Relaxed structures: Fd-3m C(110) on P21/c SrBiO3(10-1)

6 cells of C(110) on 1 of SrBiO3(10-1), with [1-1-1] along [010]; the film is strained by −0.7% and −2.7% in the plane and +0.4% along its normal. The learned potential PET-MAD placed the film on the substrate, for up to three pairs of terminations. DFT then relaxed up to 6 Å on each side of the interface, with the rest of the substrate held and the rest of the film rigid, and the same atoms of each slab alone.

The strained slab of Fd-3m C(110) alone (C132H12), relaxed in r2SCAN+rVV10:
144
Lattice="6.1206 0 0 0 8.4787 0 0 0 26.88" pbc="T T F"
C 1.838 0.427 6.775
C 0.422 0.575 6.775
C 5.918 1.839 6.775
C 4.502 1.987 6.775
C 3.879 3.253 6.776
C 2.463 3.402 6.776
C 1.838 4.666 6.776
C 0.422 4.815 6.776
C 5.918 6.08 6.777
C 4.503 6.228 6.778
C 3.878 7.492 6.778
C 2.462 7.641 6.776
C 2.424 1.233 7.854
C 3.915 1.185 7.855
C 0.384 2.643 7.854
C 1.875 2.599 7.855
C 5.957 4.009 7.854
C 4.466 4.056 7.856
C 3.916 5.422 7.856
C 2.425 5.47 7.855
C 1.876 6.835 7.855
C 0.385 6.884 7.856
C 5.955 8.249 7.854
C 4.464 8.297 7.857
C 0.366 0.498 9.148
C 1.893 0.502 9.147
C 4.448 1.912 9.149
C 5.976 1.912 9.147
C 2.407 3.327 9.149
C 3.934 3.324 9.148
C 0.366 4.739 9.148
C 1.893 4.739 9.148
C 4.447 6.154 9.149
C 5.975 6.151 9.148
C 2.404 7.568 9.149
C 3.931 7.565 9.148
C 2.404 1.205 10.407
C 3.934 1.207 10.407
C 0.364 2.618 10.407
C 1.894 2.62 10.407
C 4.444 4.031 10.407
C 5.974 4.033 10.407
C 2.404 5.445 10.407
C 3.934 5.447 10.407
C 0.364 6.858 10.407
C 1.894 6.86 10.407
C 4.444 8.271 10.407
C 5.974 8.273 10.407
C 0.364 0.499 11.669
C 1.894 0.501 11.669
C 4.444 1.912 11.669
C 5.974 1.914 11.669
C 2.404 3.325 11.669
C 3.934 3.327 11.669
C 0.364 4.738 11.669
C 1.894 4.74 11.669
C 4.444 6.151 11.669
C 5.974 6.153 11.669
C 2.404 7.564 11.669
C 3.934 7.566 11.669
C 2.404 1.205 12.932
C 3.934 1.207 12.932
C 0.364 2.618 12.932
C 1.894 2.62 12.932
C 4.444 4.031 12.932
C 5.974 4.033 12.932
C 2.404 5.445 12.932
C 3.934 5.447 12.932
C 0.364 6.858 12.932
C 1.894 6.86 12.932
C 4.444 8.271 12.932
C 5.974 8.273 12.932
C 0.364 0.499 14.195
C 1.894 0.501 14.195
C 4.444 1.912 14.195
C 5.974 1.914 14.195
C 2.404 3.325 14.195
C 3.934 3.327 14.195
C 0.364 4.738 14.195
C 1.894 4.74 14.195
C 4.444 6.151 14.195
C 5.974 6.153 14.195
C 2.404 7.564 14.195
C 3.934 7.566 14.195
C 2.404 1.205 15.458
C 3.934 1.207 15.458
C 0.364 2.618 15.458
C 1.894 2.62 15.458
C 4.444 4.031 15.458
C 5.974 4.033 15.458
C 2.404 5.445 15.458
C 3.934 5.447 15.458
C 0.364 6.858 15.458
C 1.894 6.86 15.458
C 4.444 8.271 15.458
C 5.974 8.273 15.458
C 0.364 0.499 16.715
C 1.894 0.501 16.715
C 4.444 1.912 16.715
C 5.975 1.915 16.715
C 2.404 3.325 16.715
C 3.935 3.328 16.715
C 0.364 4.738 16.715
C 1.894 4.741 16.715
C 4.444 6.151 16.715
C 5.975 6.154 16.715
C 2.404 7.564 16.715
C 3.935 7.567 16.715
C 2.405 1.206 17.974
C 3.933 1.207 17.975
C 0.365 2.62 17.974
C 1.892 2.62 17.975
C 4.446 4.033 17.974
C 5.973 4.033 17.975
C 2.405 5.446 17.974
C 3.933 5.446 17.975
C 0.365 6.859 17.974
C 1.892 6.859 17.975
C 4.446 8.272 17.974
C 5.973 8.272 17.975
C 0.375 0.508 19.212
C 1.883 0.492 19.212
C 4.455 1.921 19.212
C 5.964 1.905 19.212
C 2.415 3.334 19.212
C 3.924 3.318 19.212
C 0.375 4.747 19.212
C 1.883 4.732 19.212
C 5.964 6.145 19.212
C 4.455 6.161 19.212
C 2.415 7.574 19.212
C 3.924 7.558 19.212
H 0.031 0.008 20.117
H 2.23 0.992 20.116
H 4.112 1.421 20.117
H 0.19 2.405 20.116
H 2.071 2.834 20.117
H 4.27 3.818 20.116
H 0.031 4.248 20.117
H 2.23 5.231 20.116
H 4.112 5.661 20.117
H 0.19 6.645 20.116
H 2.071 7.074 20.117
H 4.27 8.058 20.116

The interface (Bi16C132H12O48Sr16), relaxed in r2SCAN+rVV10:
224
Lattice="6.1206 0 0 0 8.4787 0 0 0 51.2" pbc="T T F"
O 4.237 8.45 6.618
O 0.944 8.107 6.961
Sr 5.795 1.707 7.331
O 2.297 2.08 7.755
Sr 5.494 6.578 7.842
Bi 2.766 4.231 7.852
Bi 2.673 8.473 7.879
O 4.806 3.989 8.154
O 3.13 6.495 8.485
O 4.906 0.515 9.244
O 1.927 0.254 9.903
O 2.175 4.09 9.872
O 0.154 6.453 10.241
Sr 3.383 2.09 10.748
Bi 6.116 0.008 10.841
Bi 0.111 4.245 10.821
Sr 2.767 6.399 10.903
O 5.951 2.029 11.459
O 4.365 7.989 11.937
O 4.231 4.676 12.08
O 1.17 8.041 12.549
O 1.305 4.729 12.692
O 2.805 2.22 13.182
Sr 5.811 6.366 13.721
Bi 3.06 0 13.799
Bi 3.06 4.239 13.799
Sr 0.31 2.113 13.876
O 3.316 6.259 14.415
O 4.816 3.75 14.905
O 4.95 0.437 15.049
O 1.89 3.802 15.517
O 1.756 0.489 15.66
O 0.255 6.46 16.15
Sr 3.37 2.127 16.689
Bi 0 0 16.767
Bi 0 4.239 16.767
Sr 2.75 6.352 16.845
O 5.865 2.019 17.384
O 4.365 7.989 17.874
O 4.231 4.677 18.017
O 1.17 8.042 18.485
O 1.305 4.729 18.629
O 2.805 2.22 19.119
Bi 3.06 0 19.735
Bi 3.06 4.239 19.735
Sr 5.811 6.366 19.658
Sr 0.31 2.113 19.813
O 3.316 6.259 20.352
O 4.816 3.75 20.842
O 4.95 0.437 20.985
O 1.89 3.802 21.454
O 1.756 0.489 21.597
O 0.255 6.46 22.087
Sr 3.37 2.127 22.626
Bi 0 0 22.704
Bi 0 4.239 22.704
Sr 2.75 6.352 22.781
O 5.865 2.019 23.32
O 4.365 7.989 23.81
O 4.231 4.677 23.954
O 1.17 8.042 24.422
O 1.256 4.734 24.524
O 2.71 2.236 25.008
Sr 5.745 6.332 25.502
Bi 3.024 0.086 25.624
Bi 2.99 4.252 25.656
Sr 0.194 2.187 25.795
O 3.203 6.31 26.109
O 4.682 3.796 26.849
O 4.858 0.63 27.265
O 1.703 3.797 27.297
O 1.846 0.387 27.569
O 5.807 6.462 27.964
Sr 3.196 6.651 28.49
Sr 3.324 2.278 28.619
Bi 0.001 4.44 28.726
Bi 0.125 8.46 28.767
O 3.908 4.82 29.781
O 5.517 2.191 29.942
O 1.619 5.381 29.913
C 5.989 1.595 31.092
C 3.991 4.419 31.117
C 3.96 0.17 31.186
C 1.37 1.637 31.205
C 1.981 2.932 31.243
C 1.338 5.913 31.157
C 5.387 0.252 31.303
C 3.377 3.085 31.299
C 5.992 5.81 31.332
C 1.899 7.287 31.275
C 3.315 7.396 31.282
C 5.444 4.544 31.36
C 1.874 0.916 32.414
C 3.389 0.946 32.4
C 3.956 2.316 32.403
C 5.465 2.314 32.432
C 6.012 3.705 32.401
C 1.383 3.762 32.377
C 1.901 5.157 32.401
C 3.407 5.179 32.384
C 3.92 6.564 32.386
C 5.419 6.61 32.419
C 1.344 8.008 32.433
C 5.957 8 32.443
C 3.917 0.224 33.678
C 5.443 0.217 33.711
C 1.382 1.63 33.691
C 5.973 1.625 33.689
C 1.901 3.039 33.681
C 3.424 3.041 33.692
C 3.93 4.456 33.665
C 5.458 4.454 33.693
C 1.375 5.864 33.677
C 5.963 5.866 33.693
C 1.877 7.285 33.694
C 3.399 7.289 33.681
C 1.887 0.925 34.948
C 3.417 0.923 34.948
C 3.927 2.338 34.948
C 5.457 2.336 34.948
C 1.377 3.749 34.948
C 5.968 3.751 34.948
C 1.887 5.164 34.948
C 3.417 5.162 34.948
C 3.927 6.577 34.948
C 5.457 6.575 34.948
C 1.377 7.988 34.948
C 5.968 7.99 34.948
C 3.927 0.218 36.211
C 5.457 0.216 36.211
C 1.377 1.629 36.211
C 5.968 1.631 36.211
C 1.887 3.045 36.211
C 3.417 3.042 36.211
C 3.927 4.458 36.211
C 5.457 4.456 36.211
C 1.377 5.869 36.211
C 5.968 5.871 36.211
C 1.887 7.284 36.211
C 3.417 7.282 36.211
C 1.887 0.925 37.474
C 3.417 0.923 37.474
C 3.927 2.338 37.474
C 5.457 2.336 37.474
C 1.377 3.749 37.474
C 5.968 3.751 37.474
C 1.887 5.164 37.474
C 3.417 5.162 37.474
C 3.927 6.577 37.474
C 5.457 6.575 37.474
C 1.377 7.988 37.474
C 5.968 7.99 37.474
C 3.927 0.218 38.736
C 5.457 0.216 38.736
C 1.377 1.629 38.736
C 5.968 1.631 38.736
C 1.887 3.045 38.736
C 3.417 3.042 38.736
C 3.927 4.458 38.736
C 5.457 4.456 38.736
C 1.377 5.869 38.736
C 5.968 5.871 38.736
C 1.887 7.284 38.736
C 3.417 7.282 38.736
C 1.887 0.925 39.999
C 3.417 0.923 39.999
C 3.927 2.338 39.999
C 5.457 2.336 39.999
C 1.377 3.749 39.999
C 5.968 3.751 39.999
C 1.887 5.164 39.999
C 3.417 5.162 39.999
C 3.927 6.577 39.999
C 5.457 6.575 39.999
C 1.377 7.988 39.999
C 5.968 7.99 39.999
C 3.927 0.218 41.257
C 5.458 0.215 41.257
C 1.377 1.628 41.257
C 5.968 1.631 41.257
C 1.887 3.044 41.257
C 3.418 3.042 41.257
C 3.927 4.457 41.257
C 5.458 4.455 41.257
C 1.377 5.868 41.257
C 5.968 5.87 41.257
C 1.887 7.284 41.257
C 3.418 7.281 41.257
C 1.889 0.923 42.515
C 3.416 0.923 42.516
C 3.929 2.337 42.515
C 5.456 2.336 42.516
C 1.375 3.75 42.516
C 5.969 3.75 42.515
C 1.889 5.163 42.515
C 3.416 5.163 42.516
C 3.929 6.576 42.515
C 5.456 6.576 42.516
C 1.375 7.989 42.516
C 5.969 7.989 42.515
C 3.938 0.209 43.754
C 5.447 0.225 43.754
C 1.366 1.638 43.754
C 5.979 1.622 43.754
C 1.898 3.035 43.754
C 3.407 3.051 43.754
C 3.938 4.448 43.754
C 5.447 4.464 43.754
C 1.366 5.877 43.754
C 5.979 5.861 43.754
C 1.898 7.274 43.754
C 3.407 7.29 43.754
H 3.595 0.709 44.659
H 1.713 1.138 44.657
H 5.635 2.122 44.659
H 3.753 2.551 44.657
H 1.554 3.535 44.659
H 5.793 3.964 44.657
H 3.595 4.948 44.659
H 1.713 5.377 44.657
H 5.635 6.361 44.659
H 3.753 6.79 44.657
H 1.554 7.774 44.659
H 5.793 8.203 44.657
